Relaxed crystal structures

Cs2NaSb (P63/mmc), relaxed in r2SCAN+rVV10:
{"group": "P6_3/mmc", "cell": {"a": 5.76, "c": 12.361}, "sites": [["Cs", "4f", "1/3", "2/3", 0.5858], ["Na", "2b", 0, 0, 0.25], ["Sb", "2c", "1/3", "2/3", 0.25]]}

Li2PdSb (Fm-3m), relaxed in r2SCAN+rVV10:
{"group": "Fm-3m", "cell": {"a": 6.255}, "sites": [["Li", "8c", 0.25, 0.25, 0.25], ["Pd", "4b", 0.5, 0.5, 0.5], ["Sb", "4a", 0, 0, 0]]}

Li2PdSn (Fm-3m), relaxed in r2SCAN+rVV10:
{"group": "Fm-3m", "cell": {"a": 6.206}, "sites": [["Li", "8c", 0.25, 0.25, 0.25], ["Pd", "4b", 0.5, 0.5, 0.5], ["Sn", "4a", 0, 0, 0]]}
